Relaxed structures from a DFT study of a Si vacancy near the interface of HfO2 on Si(001)

They can include metastable forms and reference structures, such as a clean host or a free molecule. Learned potentials proposed many of the starting structures, and made any amorphous part.

A periodic cell (H4Hf39O90Si103, charge +2), relaxed in r2SCAN:
236
Lattice="10.8885 0 0 0 10.8885 0 -0.3885 -0.5417 31.6355" pbc="T T T"
O 1.339 9.346 0.173
O 1.188 4.14 0.303
Si 7.646 8.39 0.386
Si 0.168 10.474 0.394
Si 5.375 10.725 0.429
Si 2.41 3.073 0.538
Si 10.866 5.188 0.649
Si 7.455 3.173 0.739
Si 5.838 4.967 0.718
Si 2.404 8.214 0.683
Si 1.239 1.31 1.678
Si 9.336 9.476 1.701
Si 6.542 1.342 1.859
Si 9.303 4.024 1.93
Si 3.984 4.102 1.935
Si 6.698 6.794 1.893
Si 3.938 9.503 1.873
Si 1.144 6.746 1.967
Si 8.019 -0.021 3.11
Si 10.729 2.599 3.14
Si 2.558 0.013 3.169
Si 5.284 8.122 3.221
Si 10.635 8.149 3.204
Si 5.219 2.656 3.294
Si 2.587 5.438 3.267
Si 8.048 5.467 3.295
Si 9.358 1.302 4.539
Si 1.191 4.011 4.525
Si 1.164 9.521 4.521
Si 6.667 9.513 4.522
Si 3.869 1.309 4.636
Si 6.633 4.066 4.587
Si 3.914 6.802 4.616
Si 9.381 6.801 4.655
Si 5.295 -0.05 5.917
Si 10.698 -0.039 5.92
Si 8.01 2.679 5.909
Si 10.758 5.391 5.924
Si 2.522 8.162 5.918
Si 7.984 8.168 5.941
Si 2.518 2.696 5.952
Si 5.261 5.417 5.953
Si 1.153 1.326 7.289
Si 6.641 1.322 7.283
Si 9.373 4.049 7.27
Si 3.893 4.052 7.308
Si 1.196 6.773 7.301
Si 6.633 6.797 7.286
Si 3.909 9.492 7.273
Si 9.354 9.497 7.309
Si 2.535 -0.036 8.607
Si 5.269 2.679 8.64
Si 8.017 5.432 8.601
Si 7.987 -0.034 8.672
Si 10.709 2.695 8.665
Si 2.548 5.414 8.686
Si 5.252 8.128 8.654
Si 10.705 8.124 8.664
Si 6.65 4.08 9.939
Si 3.877 1.315 9.975
Si 9.359 1.32 10.024
Si 1.167 4.065 10.048
Si 3.902 6.78 10.041
Si 9.345 6.753 10.023
Si 1.203 9.498 9.988
Si 6.625 9.474 10.024
Si 8.006 2.781 11.331
Si 5.176 -0.063 11.358
Si -0.133 -0.022 11.365
Si 2.539 2.636 11.39
Si 5.333 5.395 11.363
Si 10.695 5.41 11.428
Si 7.944 8.074 11.39
Si 2.543 8.156 11.384
Si 6.639 1.327 12.5
Si 3.869 4.102 12.627
Si 9.37 9.463 12.61
Si 1.226 6.768 12.727
Si 1.195 1.323 12.809
Si 9.328 4.054 12.813
Si 6.603 6.715 12.826
Si 3.873 9.484 12.807
Si 7.971 0.038 13.843
Si 10.697 8.134 14.027
Si 2.649 5.402 14.13
Si 2.655 0.084 14.203
Si -0.147 2.723 14.161
Si 7.859 5.257 14.228
Si 5.2 8.072 14.152
Si 6.667 9.572 15.155
Si 9.236 1.322 15.308
Si 9.389 6.703 15.431
Si 4.199 1.549 15.493
Si 1.272 4.096 15.495
Si 1.174 9.485 15.451
Si 6.326 3.822 15.585
Si 3.898 6.732 15.66
Si 8.087 8.328 16.458
Si 10.321 10.597 16.571
Si 5.58 0.002 16.742
Si 0.299 5.868 16.718
Si 1.953 7.636 16.667
Si 7.641 2.256 16.771
Si 2.876 2.988 16.856
Si 5.039 5.178 17.152
O 9.196 9.447 17.172
O 6.916 7.668 17.323
O 6.729 1.012 17.385
O 3.881 4.064 17.655
H 8.293 2.977 17.895
O 4.906 9.94 17.889
O 10.549 0.425 18.023
O 2.263 2.14 18.084
H 2.15 7.998 18.087
O 0.005 5.404 18.226
O 5.727 5.722 18.517
Hf 5.964 8.003 19.078
Hf 9.226 10.231 19.321
O 7.723 8.975 19.385
Hf 0.996 1.393 19.46
O 1.657 10.281 19.524
O 3.902 7.892 19.561
Hf 3.665 10.02 19.686
O 10.582 2.841 19.764
O 8.583 6.14 19.83
O 8.098 0.908 19.882
O 4.347 1.074 19.913
O 6.006 3.017 20.019
Hf 10.122 4.854 19.983
Hf 3.985 3.181 20.276
O 10.118 8.737 20.299
O 2.501 4.556 20.486
Hf 6.853 4.941 20.466
O 5.5 9.714 20.565
O 8.526 3.775 20.684
O 6.528 7.111 20.745
O 10.493 0.376 20.78
Hf 6.26 0.877 20.77
O 2.118 1.99 21.035
O 4.835 5.055 21.071
Hf 3.336 6.617 21.142
Hf 8.4 7.848 21.174
Hf 9.215 2 21.397
O 0.363 5.285 21.541
Hf 0.864 9.577 21.475
O 1.532 7.647 21.577
O 2.954 10.077 21.614
O 7.631 9.898 21.864
O 7.307 1.932 22.184
O 4.092 2.861 22.273
Hf 1.664 3.818 22.29
O 4.428 7.68 22.315
O 9.15 6.35 22.404
O 6.92 4.935 22.507
O 5.247 0.436 22.626
O -0.21 2.828 22.551
Hf 3.204 0.85 22.756
O 10.192 8.741 22.842
Hf 5.709 9.112 22.758
O 3.05 5.438 22.933
Hf 0.171 6.772 23.004
Hf 5.037 4.535 23.249
O 7.433 7.972 23.237
O 1.091 -0.239 23.253
O 9.24 0.775 23.381
O 2.048 2.261 23.667
Hf 8.631 9.765 23.715
Hf 7.855 6.018 24.021
Hf 0.221 1.483 24.091
Hf 6.791 1.497 24.101
O 0.875 5.045 24.056
O 1.645 7.734 24.344
O 6.019 3.265 24.437
O 6.694 10.362 24.427
O 3.313 -0.262 24.49
O 5.743 6.007 24.512
O 4.988 8.596 24.747
O 9.944 6.663 24.834
Hf 2.629 5.998 24.952
O 3.681 4.245 25.09
O 8.562 4.428 25.209
Hf 1.668 9.577 25.273
O 0.268 2.865 25.541
O 5.127 1.339 25.57
O 8.891 9.624 25.699
O 0.74 0.402 25.794
O 8.015 1.521 25.754
Hf 10.529 4.805 25.767
O 7.664 7.053 25.842
Hf 4.8 10.278 25.894
Hf 5.688 7.262 26.102
Hf 4.398 2.999 26.408
O 1.422 5.66 26.545
O 3.671 6.84 26.489
Hf 9.422 7.775 26.573
O 0.369 8.707 26.745
Hf 7.806 3.301 26.837
O 3.072 9.488 26.787
O 5.945 4.205 26.903
O 6.248 9.208 27.045
Hf 8.03 -0.123 27.303
O 2.523 2.703 27.342
Hf 0.495 1.833 27.363
O 9.784 3.385 27.355
O 9.906 5.994 27.508
O 4.508 0.336 27.932
O 9.837 0.5 27.866
O 7.102 1.71 27.998
Hf 2.333 6.671 28.115
O 6.133 6.743 28.115
O 8.906 8.903 28.214
O 1.449 0.225 28.555
O 7.836 4.33 28.742
O 3.684 5.305 28.685
Hf -0.053 9.725 28.687
O 4.744 2.963 28.771
Hf 3.141 9.935 28.8
Hf 5.869 4.9 28.881
Hf 10.096 4.627 29.017
O 1.666 8.468 29.01
O 0.544 2.982 29.095
O 6.959 -0.428 29.188
Hf 2.521 3.631 29.152
O 1.207 5.374 29.187
Hf 6.4 8.493 29.166
Hf 5.651 1.175 29.267
O 4.425 8.483 29.269
O 7.502 7.366 30.501
O 10.215 10.236 30.52
O 4.455 0.001 30.666
O 2.788 2.446 30.75
O 5.366 4.863 30.806
H 7.289 2.283 30.903
O 9.771 5.114 30.919
H 2.668 6.988 31.17
O 6.114 9.041 31.613

A periodic cell (H4Hf39O90Si103, charge +2), relaxed in r2SCAN:
236
Lattice="10.8885 0 0 0 10.8885 0 -0.3885 -0.5417 31.6355" pbc="T T T"
O 1.385 9.379 0.173
O 1.245 4.165 0.276
Si 7.673 8.39 0.396
Si 0.202 10.493 0.426
Si 5.391 10.716 0.448
Si 2.447 3.077 0.557
Si 7.497 3.188 0.74
Si 5.873 4.977 0.736
Si 0.021 5.19 0.668
Si 2.434 8.234 0.7
Si 1.281 1.324 1.703
Si 9.37 9.483 1.711
Si 6.584 1.348 1.851
Si 9.352 4.026 1.946
Si 4.026 4.109 1.946
Si 6.742 6.799 1.91
Si 3.972 9.504 1.903
Si 1.184 6.757 1.978
Si 8.065 -0.004 3.123
Si 2.604 0.027 3.199
Si 10.78 2.615 3.171
Si 5.336 8.133 3.247
Si 10.68 8.162 3.22
Si 5.279 2.667 3.306
Si 2.639 5.457 3.283
Si 8.107 5.481 3.31
Si 1.252 4.029 4.549
Si 1.215 9.529 4.544
Si 6.722 9.529 4.54
Si 9.414 1.311 4.563
Si 6.7 4.075 4.603
Si 3.969 6.814 4.644
Si 3.935 1.324 4.651
Si 9.442 6.809 4.674
Si 5.356 -0.032 5.943
Si 10.763 -0.023 5.947
Si 8.09 2.706 5.943
Si 2.591 2.713 5.973
Si -0.06 5.413 5.953
Si 5.33 5.427 5.973
Si 2.582 8.181 5.952
Si 8.047 8.184 5.954
Si 1.24 1.337 7.312
Si 6.708 1.35 7.303
Si 3.968 4.067 7.339
Si 9.475 4.059 7.318
Si 1.273 6.778 7.34
Si 6.702 6.813 7.302
Si 3.976 9.516 7.308
Si 9.416 9.51 7.327
Si 8.093 5.453 8.618
Si 2.623 0.005 8.663
Si 8.06 -0.004 8.685
Si -0.038 2.722 8.718
Si 5.345 2.699 8.682
Si 2.633 5.425 8.73
Si 5.313 8.136 8.674
Si 10.78 8.148 8.682
Si 9.473 1.331 10.02
Si 6.725 4.117 9.966
Si 9.437 6.763 10.034
Si 1.284 9.514 10.009
Si 6.679 9.508 10.017
Si 3.965 1.356 10.063
Si 3.997 6.78 10.088
Si 1.358 4.029 10.156
Si 8.123 2.809 11.306
Si 8.025 8.133 11.349
Si 5.248 -0.053 11.416
Si -0.018 0.023 11.389
Si -0.08 5.403 11.412
Si 5.404 5.411 11.422
Si 2.622 8.172 11.402
Si 2.785 2.697 11.621
Si 6.816 1.313 12.441
Si 9.456 9.487 12.575
Si 1.328 6.739 12.725
Si 9.436 4.078 12.799
Si 6.694 6.798 12.775
Si 1.299 1.338 12.888
Si 3.896 9.506 12.871
Si 4.325 4.061 13.037
Si 8.105 0.062 13.849
Si 10.68 8.036 13.945
Si 7.947 5.338 14.132
Si 5.24 8.076 14.146
Si -0.08 2.741 14.193
Si 2.738 5.425 14.165
Si 2.509 -0.088 14.337
Si 6.21 3.992 15.1
Si 6.712 9.606 15.078
Si 9.277 1.387 15.374
Si 9.427 6.692 15.398
Si 1.012 9.345 15.407
Si 1.345 4.106 15.528
Si 3.892 6.811 15.709
Si 3.394 0.746 16.419
Si 8.101 8.324 16.38
Si 7.421 2.396 16.453
Si 10.306 10.567 16.613
Si 5.587 -0.065 16.695
Si 0.3 5.835 16.729
Si 1.895 7.63 16.718
Si 2.836 2.991 17.016
Si 5.117 5.184 17.004
O 6.569 1.176 17.18
O 6.992 7.547 17.228
O 9.101 9.484 17.204
H 7.864 3.316 17.546
O 4.061 4 17.53
O 2.685 0.026 17.755
O 5.269 9.757 17.926
O -0.208 0.213 18.128
H 1.992 8.098 18.124
O -0.088 5.366 18.224
O 5.786 5.662 18.43
O 2.249 2.662 18.514
Hf 5.947 7.87 18.906
Hf 9.085 10.199 19.319
O 7.62 8.89 19.382
Hf 3.729 10.042 19.374
Hf 1.07 1.302 19.492
O 3.885 7.894 19.483
O 7.974 0.878 19.845
O 10.592 2.728 19.786
O 4.225 1.111 19.916
O 8.521 6.075 19.907
Hf 10.075 4.773 19.963
O 5.88 3.009 20.074
Hf 3.824 3.234 20.199
O 1.979 10.34 20.327
Hf 6.779 4.9 20.437
O 9.947 8.703 20.387
O 2.397 4.66 20.538
O 8.462 3.686 20.611
O 5.333 9.833 20.619
O 10.406 0.313 20.721
O 6.383 7.074 20.703
Hf 6.139 0.956 20.773
O 4.75 5.107 21.027
O 2.037 2.046 21.13
Hf 3.285 6.693 21.114
Hf 8.199 7.791 21.186
Hf 9.19 1.949 21.369
O 0.231 5.27 21.575
O 1.44 7.67 21.594
Hf 0.564 9.504 21.552
O 7.57 9.861 21.862
O 7.288 1.892 22.213
O 3.969 2.95 22.256
Hf 1.61 3.885 22.316
O 4.212 7.925 22.28
O -0.251 2.807 22.549
O 6.864 4.946 22.482
O 9.085 6.423 22.477
O 5.108 0.504 22.63
Hf 3.076 1.001 22.777
Hf 5.631 9.2 22.758
O 3.019 5.533 22.945
O 1.216 -0.088 23.015
Hf 0.108 6.751 23.058
O 10.208 8.782 23.073
Hf 4.963 4.576 23.218
O 7.315 7.967 23.243
O 9.275 0.691 23.352
O 2.048 2.331 23.772
Hf 8.53 9.751 23.758
Hf 7.786 6.004 24.047
Hf 0.179 1.476 24.078
Hf 6.698 1.537 24.122
O 0.844 5.042 24.076
O 5.922 3.294 24.407
O 1.611 7.737 24.369
O 6.603 10.39 24.405
O 3.255 -0.28 24.455
O 5.68 6.033 24.505
O 4.933 8.606 24.771
O 9.912 6.636 24.886
Hf 2.601 6.016 24.986
O 3.631 4.271 25.091
O 8.514 4.421 25.227
Hf 1.659 9.527 25.352
O 0.194 2.838 25.533
O 5.049 1.359 25.585
O 0.686 0.356 25.728
O 7.948 1.529 25.734
O 8.796 9.608 25.734
Hf 10.488 4.796 25.803
O 7.62 7.05 25.849
Hf 4.741 10.289 25.905
Hf 5.647 7.283 26.122
Hf 4.353 3.03 26.417
O 3.636 6.85 26.523
O 1.383 5.667 26.569
Hf 9.374 7.764 26.61
O 0.319 8.694 26.767
O 3.039 9.49 26.82
Hf 7.778 3.296 26.871
O 5.927 4.209 26.899
O 6.202 9.223 27.05
Hf 7.982 -0.137 27.337
O 2.484 2.704 27.341
Hf 0.466 1.816 27.366
O 9.762 3.382 27.367
O 9.86 5.986 27.541
O 9.807 0.493 27.86
O 4.468 0.325 27.964
O 7.067 1.697 28.005
O 6.113 6.749 28.131
Hf 2.309 6.664 28.158
O 8.868 8.904 28.246
O 1.421 0.217 28.526
O 3.658 5.287 28.701
Hf -0.085 9.728 28.72
O 4.717 2.961 28.759
O 7.809 4.316 28.759
Hf 5.84 4.903 28.896
Hf 3.122 9.935 28.874
O 1.633 8.471 29.024
O 0.514 2.954 29.094
Hf 10.07 4.614 29.051
O 6.922 -0.43 29.203
Hf 2.489 3.611 29.173
O 1.179 5.354 29.202
Hf 6.372 8.486 29.213
Hf 5.614 1.178 29.291
O 4.381 8.452 29.264
O 7.512 7.363 30.503
O 10.235 10.258 30.547
O 4.43 -0.035 30.669
O 2.799 2.415 30.746
O 5.378 4.869 30.815
H 7.314 2.305 30.896
O 9.783 5.108 30.944
H 2.695 7.017 31.175
O 6.116 9.026 31.585

A periodic cell (H4Hf39O90Si103), relaxed in r2SCAN:
236
Lattice="10.8885 0 0 0 10.8885 0 -0.3885 -0.5417 31.6355" pbc="T T T"
O 1.364 9.339 0.162
O 1.238 4.135 0.256
Si 7.66 8.359 0.387
Si 0.194 10.467 0.422
Si 5.374 10.688 0.44
Si 2.441 3.049 0.547
Si 7.482 3.157 0.737
Si 5.862 4.95 0.736
Si 0.019 5.161 0.666
Si 2.421 8.204 0.698
Si 1.277 1.294 1.701
Si 9.357 9.453 1.701
Si 6.573 1.312 1.842
Si 9.346 3.995 1.938
Si 4.014 4.075 1.94
Si 6.735 6.77 1.908
Si 3.961 9.473 1.9
Si 1.179 6.722 1.98
Si 8.051 -0.04 3.123
Si 2.594 -0.007 3.203
Si 10.771 2.581 3.17
Si 5.326 8.101 3.248
Si 10.668 8.128 3.216
Si 5.266 2.628 3.3
Si 2.631 5.419 3.286
Si 8.098 5.446 3.31
Si 1.201 9.493 4.545
Si 6.712 9.493 4.548
Si 9.4 1.276 4.563
Si 1.245 3.992 4.555
Si 6.683 4.033 4.595
Si 3.961 6.776 4.646
Si 3.929 1.286 4.657
Si 9.433 6.775 4.676
Si 10.748 -0.062 5.949
Si 8.071 2.669 5.942
Si 5.345 -0.073 5.957
Si 2.581 2.671 5.982
Si -0.07 5.377 5.958
Si 5.321 5.383 5.974
Si 2.571 8.141 5.951
Si 8.038 8.145 5.964
Si 1.219 1.302 7.316
Si 6.699 1.312 7.318
Si 9.455 4.023 7.314
Si 1.265 6.743 7.349
Si 6.69 6.764 7.304
Si 3.964 9.463 7.32
Si 9.402 9.477 7.342
Si 3.957 4.029 7.351
Si 8.085 5.414 8.627
Si 2.606 -0.042 8.658
Si 8.05 -0.045 8.704
Si -0.073 2.678 8.713
Si 5.333 2.663 8.697
Si 2.616 5.386 8.746
Si 5.307 8.073 8.684
Si 10.772 8.11 8.693
Si 9.439 1.324 10.048
Si 6.744 4.067 9.985
Si 1.275 9.476 10.029
Si 6.644 9.462 10.023
Si 3.939 1.297 10.057
Si 1.316 3.985 10.148
Si 3.999 6.714 10.122
Si 9.426 6.729 10.052
Si 5.292 -0.065 11.401
Si -0.037 -0.004 11.388
Si 8.046 2.696 11.36
Si -0.107 5.357 11.43
Si 2.621 8.13 11.418
Si 8.01 8.105 11.357
Si 5.407 5.321 11.458
Si 2.78 2.691 11.584
Si 6.404 1.593 12.62
Si 9.365 9.548 12.592
Si 1.331 6.686 12.739
Si 9.377 4.035 12.808
Si 6.689 6.755 12.791
Si 1.291 1.338 12.865
Si 3.91 9.503 12.85
Si 4.459 3.823 13.056
Si 7.935 0.186 13.766
Si 10.674 8.076 13.905
Si 2.839 5.316 14.117
Si 5.239 8.064 14.145
Si -0.087 2.73 14.196
Si 7.954 5.335 14.191
Si 2.525 -0.068 14.324
Si 6.711 9.619 15.061
Si 9.222 1.382 15.332
Si 6.247 4.058 15.276
Si 9.454 6.725 15.371
Si 1.021 9.363 15.382
Si 1.372 4.116 15.517
Si 3.916 6.762 15.699
Si 3.404 0.787 16.419
Si 8.116 8.34 16.357
Si 7.459 2.413 16.536
Si 10.297 10.59 16.566
Si 5.594 -0.057 16.688
Si 0.322 5.863 16.696
Si 1.925 7.64 16.667
Si 2.882 3.051 17.023
Si 5.192 5.214 17.072
O 6.587 1.157 17.215
O 9.109 9.502 17.206
O 7.026 7.582 17.257
H 7.986 3.171 17.715
O 4.097 4.037 17.654
O 2.682 0.104 17.793
O 5.261 9.771 17.941
O -0.21 0.257 18.092
H 2.044 8.11 18.075
O -0.074 5.407 18.208
O 2.262 2.707 18.521
O 5.796 5.732 18.536
Hf 5.963 7.903 18.906
Hf 9.097 10.234 19.283
Hf 1.087 1.319 19.442
O 7.621 8.94 19.405
Hf 3.742 10.077 19.373
O 3.892 7.942 19.51
O 10.603 2.759 19.77
O 7.986 0.905 19.856
O 4.226 1.157 19.945
Hf 10.088 4.805 19.928
O 8.534 6.122 19.917
O 5.889 3.054 20.086
Hf 3.828 3.284 20.135
O 1.999 10.381 20.35
Hf 6.788 4.954 20.434
O 9.958 8.743 20.365
O 2.411 4.707 20.527
O 8.471 3.724 20.594
O 10.421 0.345 20.698
O 6.397 7.138 20.74
O 5.325 9.892 20.653
Hf 6.15 1.012 20.774
O 4.76 5.155 21.044
O 2.026 2.082 21.108
Hf 3.296 6.732 21.109
Hf 8.216 7.834 21.187
Hf 9.21 1.989 21.339
Hf 0.564 9.537 21.537
O 0.237 5.293 21.557
O 1.439 7.7 21.59
O 7.567 9.893 21.885
O 7.315 1.935 22.216
O 3.954 2.995 22.229
Hf 1.627 3.908 22.29
O 4.211 7.958 22.297
O -0.239 2.835 22.544
O 6.868 4.967 22.491
O 9.089 6.443 22.48
O 5.131 0.574 22.645
Hf 3.088 1.036 22.715
Hf 5.641 9.227 22.752
O 3.018 5.563 22.944
O 1.219 -0.08 23.027
Hf 0.114 6.769 23.041
O 10.199 8.799 23.054
Hf 4.958 4.602 23.2
O 7.326 7.992 23.26
O 9.294 0.71 23.351
O 2.065 2.342 23.749
Hf 8.536 9.78 23.758
Hf 7.789 6.028 24.041
Hf 0.195 1.502 24.06
Hf 6.691 1.56 24.106
O 0.847 5.065 24.069
O 3.281 -0.264 24.421
O 5.896 3.306 24.402
O 1.612 7.761 24.359
O 6.599 10.415 24.412
O 5.682 6.047 24.508
O 4.944 8.617 24.775
O 9.92 6.656 24.882
Hf 2.6 6.043 24.979
O 3.623 4.296 25.089
O 8.518 4.437 25.227
Hf 1.672 9.565 25.312
O 0.21 2.863 25.523
O 5.054 1.376 25.6
O 0.699 0.386 25.722
O 7.941 1.544 25.732
O 8.788 9.624 25.737
Hf 10.495 4.818 25.794
O 7.627 7.06 25.858
Hf 4.748 10.305 25.894
Hf 5.654 7.295 26.12
Hf 4.359 3.054 26.402
O 3.64 6.869 26.521
O 1.388 5.69 26.568
Hf 9.387 7.782 26.601
O 0.319 8.729 26.74
O 3.036 9.521 26.797
Hf 7.788 3.3 26.867
O 5.94 4.215 26.899
O 6.204 9.231 27.056
Hf 7.982 -0.133 27.342
O 2.492 2.715 27.336
Hf 0.472 1.831 27.351
O 9.771 3.395 27.358
O 9.868 6.003 27.539
O 9.811 0.51 27.85
O 4.481 0.326 27.967
O 7.08 1.701 28.018
O 6.113 6.751 28.131
Hf 2.331 6.676 28.161
O 8.881 8.918 28.242
O 1.428 0.233 28.519
O 3.672 5.285 28.691
Hf -0.079 9.742 28.706
O 4.728 2.961 28.757
O 7.821 4.322 28.757
Hf 5.853 4.903 28.899
Hf 3.123 9.949 28.862
Hf 10.083 4.625 29.045
O 1.63 8.483 29.005
O 0.522 2.964 29.083
O 6.923 -0.434 29.21
Hf 2.498 3.613 29.17
O 1.194 5.362 29.199
O 4.353 8.429 29.231
Hf 6.35 8.485 29.217
Hf 5.622 1.182 29.299
O 7.496 7.342 30.486
O 10.245 10.251 30.538
O 4.418 -0.062 30.652
O 2.797 2.397 30.731
O 5.376 4.85 30.812
H 7.285 2.282 30.884
O 9.79 5.096 30.938
H 2.68 6.994 31.166
O 6.093 8.992 31.559

A periodic cell (H4Hf39O90Si103, charge +1, net moment 1 μB), relaxed in r2SCAN:
236
Lattice="10.8885 0 0 0 10.8885 0 -0.3885 -0.5417 31.6355" pbc="T T T"
O 1.39 9.364 0.165
O 1.255 4.154 0.265
Si 7.678 8.374 0.392
Si 0.208 10.48 0.425
Si 5.393 10.702 0.445
Si 2.454 3.063 0.555
Si 7.503 3.173 0.738
Si 5.88 4.964 0.736
Si 0.031 5.176 0.668
Si 2.44 8.221 0.699
Si 1.288 1.31 1.704
Si 9.375 9.467 1.708
Si 6.593 1.329 1.846
Si 9.362 4.011 1.944
Si 4.033 4.093 1.944
Si 6.75 6.785 1.91
Si 3.979 9.489 1.904
Si 1.193 6.741 1.978
Si 8.072 -0.021 3.126
Si 2.611 0.012 3.202
Si 10.787 2.599 3.174
Si 5.344 8.118 3.25
Si 10.688 8.146 3.22
Si 5.289 2.649 3.302
Si 2.647 5.442 3.285
Si 8.116 5.466 3.31
Si 1.221 9.513 4.547
Si 6.731 9.512 4.546
Si 9.421 1.294 4.568
Si 1.261 4.013 4.553
Si 6.707 4.054 4.6
Si 3.977 6.798 4.647
Si 3.947 1.308 4.652
Si 9.45 6.794 4.677
Si 8.096 2.69 5.947
Si 5.365 -0.047 5.95
Si 10.771 -0.041 5.953
Si 2.603 2.695 5.975
Si -0.053 5.397 5.958
Si 5.339 5.405 5.972
Si 2.591 8.166 5.956
Si 8.057 8.166 5.961
Si 1.252 1.323 7.314
Si 6.716 1.335 7.315
Si 9.483 4.041 7.325
Si 3.976 4.051 7.346
Si 1.28 6.765 7.346
Si 6.71 6.786 7.302
Si 3.987 9.498 7.317
Si 9.419 9.498 7.338
Si 8.098 5.43 8.629
Si 2.636 -0.008 8.669
Si 8.067 -0.02 8.697
Si -0.028 2.698 8.718
Si 5.351 2.686 8.694
Si 2.638 5.41 8.737
Si -0.101 8.133 8.687
Si 5.329 8.11 8.671
Si 9.47 1.34 10.03
Si 6.739 4.094 9.989
Si 9.44 6.749 10.041
Si 1.29 9.506 10.015
Si 6.666 9.491 10.02
Si 3.973 1.339 10.081
Si 4.006 6.765 10.095
Si 1.359 4.015 10.162
Si 8.106 2.751 11.327
Si 8.03 8.127 11.345
Si 5.285 -0.064 11.413
Si -0.016 0.015 11.383
Si -0.083 5.385 11.419
Si 5.41 5.395 11.433
Si 2.629 8.162 11.405
Si 2.798 2.698 11.632
Si 6.682 1.407 12.559
Si 9.445 9.497 12.58
Si 1.331 6.728 12.727
Si 9.412 4.06 12.794
Si 6.695 6.798 12.778
Si 1.296 1.341 12.887
Si 3.904 9.513 12.86
Si 4.343 4.054 13.072
Si 8.079 0.075 13.806
Si 10.684 8.04 13.924
Si 7.945 5.337 14.14
Si 5.236 8.08 14.148
Si -0.088 2.742 14.195
Si 2.75 5.426 14.163
Si 2.51 -0.084 14.334
Si 6.187 4.022 15.125
Si 6.711 9.619 15.069
Si 9.245 1.389 15.355
Si 9.428 6.706 15.383
Si 0.999 9.358 15.395
Si 1.342 4.119 15.526
Si 3.883 6.823 15.723
Si 3.382 0.76 16.423
Si 7.399 2.406 16.444
Si 8.1 8.334 16.364
Si 10.289 10.585 16.593
Si 5.576 -0.06 16.687
Si 0.297 5.856 16.719
Si 1.884 7.655 16.715
Si 2.841 3.015 17.015
Si 5.124 5.2 17.011
O 6.554 1.181 17.184
O 7.009 7.551 17.235
O 9.096 9.493 17.205
H 7.849 3.311 17.549
O 4.066 4.012 17.568
O 2.67 0.064 17.782
O 5.261 9.762 17.93
O -0.215 0.224 18.116
H 1.978 8.127 18.122
O -0.09 5.384 18.22
O 2.248 2.683 18.517
O 5.788 5.679 18.451
Hf 5.948 7.872 18.891
Hf 9.085 10.204 19.303
O 7.611 8.904 19.389
Hf 3.731 10.049 19.375
Hf 1.078 1.299 19.466
O 3.885 7.907 19.489
O 7.975 0.881 19.845
O 10.595 2.732 19.777
O 4.22 1.125 19.928
Hf 10.079 4.778 19.948
O 8.524 6.086 19.911
O 5.878 3.019 20.074
Hf 3.819 3.249 20.17
O 1.988 10.351 20.343
Hf 6.778 4.914 20.423
O 9.942 8.712 20.383
O 2.397 4.676 20.532
O 8.461 3.692 20.594
O 5.32 9.855 20.639
O 10.41 0.318 20.71
O 6.381 7.087 20.701
Hf 6.14 0.975 20.771
O 4.75 5.119 21.024
O 2.028 2.056 21.118
Hf 3.287 6.703 21.109
Hf 8.194 7.798 21.18
Hf 9.198 1.959 21.351
Hf 0.559 9.512 21.546
O 0.229 5.272 21.569
O 1.437 7.677 21.591
O 7.562 9.87 21.87
O 7.3 1.906 22.209
O 3.956 2.966 22.241
Hf 1.615 3.888 22.304
O 4.214 7.929 22.285
O -0.25 2.811 22.545
O 6.863 4.955 22.475
O 9.085 6.431 22.478
O 5.118 0.536 22.638
Hf 3.079 1.01 22.746
Hf 5.63 9.21 22.757
O 3.018 5.54 22.942
O 1.215 -0.092 23.022
Hf 0.11 6.753 23.05
O 10.207 8.785 23.071
Hf 4.962 4.582 23.205
O 7.311 7.97 23.243
O 9.279 0.691 23.35
O 2.052 2.328 23.76
Hf 8.53 9.755 23.755
Hf 7.785 6.008 24.041
Hf 0.182 1.48 24.07
Hf 6.695 1.542 24.11
O 0.846 5.046 24.072
O 3.269 -0.28 24.435
O 5.916 3.295 24.393
O 1.613 7.74 24.363
O 6.598 10.395 24.408
O 5.68 6.032 24.504
O 4.934 8.604 24.773
O 9.916 6.638 24.883
Hf 2.602 6.02 24.981
O 3.628 4.273 25.089
O 8.515 4.422 25.224
Hf 1.665 9.539 25.33
O 0.2 2.843 25.527
O 5.05 1.364 25.589
O 0.693 0.364 25.724
O 7.943 1.53 25.731
O 8.791 9.61 25.732
Hf 10.49 4.8 25.798
O 7.622 7.052 25.847
Hf 4.745 10.292 25.899
Hf 5.65 7.283 26.12
Hf 4.353 3.034 26.414
O 3.638 6.851 26.522
O 1.385 5.67 26.567
Hf 9.38 7.767 26.603
O 0.319 8.704 26.751
O 3.039 9.5 26.807
Hf 7.782 3.292 26.867
O 5.932 4.205 26.896
O 6.203 9.222 27.05
Hf 7.982 -0.14 27.336
O 2.485 2.704 27.342
Hf 0.468 1.817 27.359
O 9.765 3.383 27.361
O 9.862 5.989 27.538
O 9.809 0.494 27.854
O 4.474 0.322 27.964
O 7.074 1.695 28.01
O 6.115 6.746 28.13
Hf 2.317 6.662 28.158
O 8.874 8.905 28.242
O 1.424 0.219 28.522
O 3.663 5.281 28.699
Hf -0.081 9.729 28.713
O 4.723 2.957 28.757
O 7.815 4.315 28.756
Hf 5.845 4.898 28.896
Hf 3.125 9.935 28.867
Hf 10.072 4.614 29.048
O 1.634 8.47 29.011
O 0.515 2.953 29.09
O 6.924 -0.436 29.203
Hf 2.489 3.607 29.175
O 1.183 5.352 29.198
Hf 6.367 8.481 29.216
Hf 5.618 1.175 29.294
O 4.374 8.441 29.251
O 7.514 7.352 30.494
O 10.246 10.249 30.542
O 4.432 -0.049 30.662
O 2.803 2.401 30.739
O 5.387 4.858 30.813
H 7.314 2.295 30.89
O 9.792 5.098 30.942
H 2.7 7.008 31.17
O 6.115 9.007 31.571
